Relaxed structures: Fm-3m Ni(100) on R-3m NaTmS2(10-14)

10 cells of Ni(100) on 2 of NaTmS2(10-14), with [021] along [1-210]; the film is strained by +2.4% and +0.4% in the plane and −1.6% along its normal. The learned potential PET-MAD placed the film on the substrate, for up to three pairs of terminations. DFT then relaxed up to 6 Å on each side of the interface, with the rest of the substrate held and the rest of the film rigid, and the same atoms of each slab alone.

The interface (Na14Ni70S28Tm14), relaxed in r2SCAN+rVV10:
126
Lattice="7.792 0 0 0 7.9459 0 0 0 43.2" pbc="T T F"
S 1.951 6.443 6.894
S 5.847 6.443 6.894
Na 0.003 4.378 7.024
Na 3.899 4.378 7.024
S 1.949 2.208 7.105
S 5.845 2.208 7.105
Tm 0.001 0.276 7.193
Tm 3.897 0.276 7.193
S 0 0.431 9.841
S 3.896 0.431 9.841
Tm 1.948 2.361 9.839
Tm 5.844 2.361 9.839
Na 1.947 6.289 9.833
Na 5.843 6.289 9.833
S -0.001 4.237 9.932
S 3.895 4.237 9.932
S 1.948 2.413 12.608
S 5.844 2.413 12.608
Na 0 0.305 12.691
Na 3.896 0.305 12.691
Tm 0 4.278 12.691
Tm 3.896 4.278 12.691
S 1.948 6.143 12.775
S 5.844 6.143 12.775
S 0 4.323 15.389
S 3.896 4.323 15.389
Na 1.948 2.215 15.473
Na 5.844 2.215 15.473
Tm 1.948 6.188 15.473
Tm 5.844 6.188 15.473
S 0 0.107 15.556
S 3.896 0.107 15.556
S 1.948 6.233 18.171
S 5.844 6.233 18.171
Tm 0 0.152 18.254
Tm 3.896 0.152 18.254
S 1.948 2.018 18.337
S 5.844 2.018 18.337
Na 0 4.125 18.254
Na 3.896 4.125 18.254
S 3.894 0.224 20.933
S 7.789 0.221 20.949
Tm 1.942 2.095 21.077
Tm 5.846 2.099 21.077
S 3.893 3.943 21.133
Na 1.944 6.042 21.055
Na 5.843 6.047 21.057
S 7.79 3.944 21.159
Na 3.887 0.005 23.612
Na 7.786 0.009 23.648
Tm 3.892 4.039 23.83
S 1.947 2.094 23.856
S 5.837 2.105 23.862
Tm 7.781 4.045 23.905
S 1.944 5.925 24.036
S 5.827 5.948 24.019
Ni 6.199 0.816 25.998
Ni 0.763 1.658 25.991
Ni 3.116 2.4 25.992
Ni 5.481 3.209 25.998
Ni 2.297 4.773 26.022
Ni 4.659 5.599 26.019
Ni 7.027 6.339 26.004
Ni 1.578 7.189 26.002
Ni 3.89 0.03 26.262
Ni 7.783 3.993 26.364
Ni 7.788 0.032 27.674
Ni 2.292 0.807 27.744
Ni 4.649 1.646 27.741
Ni 3.891 3.99 27.689
Ni 5.488 7.202 27.745
Ni 7.016 2.338 27.766
Ni 1.606 3.191 27.777
Ni 6.173 4.799 27.777
Ni 0.766 5.654 27.774
Ni 3.123 6.357 27.752
Ni 7.786 3.999 29.441
Ni 3.889 0.028 29.452
Ni 6.228 0.821 29.467
Ni 0.78 1.605 29.471
Ni 3.117 2.41 29.47
Ni 5.446 3.199 29.457
Ni 2.338 4.797 29.458
Ni 4.661 5.589 29.462
Ni 6.997 6.394 29.463
Ni 1.547 7.182 29.467
Ni 7.785 0.027 31.162
Ni 2.331 0.821 31.162
Ni 4.669 1.616 31.162
Ni 7.006 2.41 31.162
Ni 1.552 3.205 31.162
Ni 3.889 4 31.162
Ni 6.227 4.794 31.162
Ni 0.773 5.589 31.162
Ni 3.11 6.383 31.162
Ni 5.448 7.178 31.162
Ni 3.889 0.027 32.869
Ni 6.227 0.821 32.869
Ni 0.773 1.616 32.869
Ni 3.11 2.41 32.869
Ni 5.448 3.205 32.869
Ni 7.785 4 32.869
Ni 2.331 4.794 32.869
Ni 4.669 5.589 32.869
Ni 7.006 6.383 32.869
Ni 1.552 7.178 32.869
Ni 7.785 0.027 34.576
Ni 2.331 0.821 34.576
Ni 4.669 1.616 34.576
Ni 7.006 2.41 34.576
Ni 1.552 3.205 34.576
Ni 3.889 4 34.576
Ni 6.227 4.794 34.576
Ni 0.773 5.589 34.576
Ni 3.11 6.383 34.576
Ni 5.448 7.178 34.576
Ni 3.889 0.027 36.283
Ni 6.227 0.821 36.283
Ni 0.773 1.616 36.283
Ni 3.11 2.41 36.283
Ni 5.448 3.205 36.283
Ni 7.785 4 36.283
Ni 2.331 4.794 36.283
Ni 4.669 5.589 36.283
Ni 7.006 6.383 36.283
Ni 1.552 7.178 36.283

The strained slab of Fm-3m Ni(100) alone (Ni70), relaxed in r2SCAN+rVV10:
70
Lattice="7.792 0 0 0 7.9459 0 0 0 24" pbc="T T F"
Ni 3.89 0.03 6.935
Ni 6.227 0.825 6.935
Ni 0.773 1.619 6.935
Ni 3.11 2.414 6.935
Ni 5.448 3.209 6.935
Ni 7.786 4.003 6.935
Ni 2.331 4.798 6.935
Ni 4.669 5.592 6.935
Ni 7.006 6.387 6.935
Ni 1.552 7.182 6.935
Ni 7.786 0.03 8.571
Ni 2.331 0.825 8.571
Ni 4.669 1.619 8.571
Ni 7.006 2.414 8.571
Ni 1.552 3.209 8.571
Ni 3.89 4.003 8.571
Ni 6.227 4.798 8.571
Ni 0.773 5.592 8.571
Ni 3.11 6.387 8.571
Ni 5.448 7.182 8.571
Ni 3.89 0.03 10.298
Ni 6.227 0.825 10.298
Ni 0.773 1.619 10.298
Ni 3.11 2.414 10.298
Ni 5.448 3.209 10.298
Ni 7.786 4.003 10.298
Ni 2.331 4.798 10.298
Ni 4.669 5.592 10.298
Ni 7.006 6.387 10.298
Ni 1.552 7.182 10.298
Ni 7.786 0.03 12
Ni 2.331 0.825 12
Ni 4.669 1.619 12
Ni 7.006 2.414 12
Ni 1.552 3.209 12
Ni 3.89 4.003 12
Ni 6.227 4.798 12
Ni 0.773 5.592 12
Ni 3.11 6.387 12
Ni 5.448 7.182 12
Ni 3.89 0.03 13.707
Ni 6.227 0.825 13.707
Ni 0.773 1.619 13.707
Ni 3.11 2.414 13.707
Ni 5.448 3.209 13.707
Ni 7.786 4.003 13.707
Ni 2.331 4.798 13.707
Ni 4.669 5.592 13.707
Ni 7.006 6.387 13.707
Ni 1.552 7.182 13.707
Ni 7.786 0.03 15.414
Ni 2.331 0.825 15.414
Ni 4.669 1.619 15.414
Ni 7.006 2.414 15.414
Ni 1.552 3.209 15.414
Ni 3.89 4.003 15.414
Ni 6.227 4.798 15.414
Ni 0.773 5.592 15.414
Ni 3.11 6.387 15.414
Ni 5.448 7.182 15.414
Ni 3.89 0.03 17.121
Ni 6.227 0.825 17.121
Ni 0.773 1.619 17.121
Ni 3.11 2.414 17.121
Ni 5.448 3.209 17.121
Ni 7.786 4.003 17.121
Ni 2.331 4.798 17.121
Ni 4.669 5.592 17.121
Ni 7.006 6.387 17.121
Ni 1.552 7.182 17.121
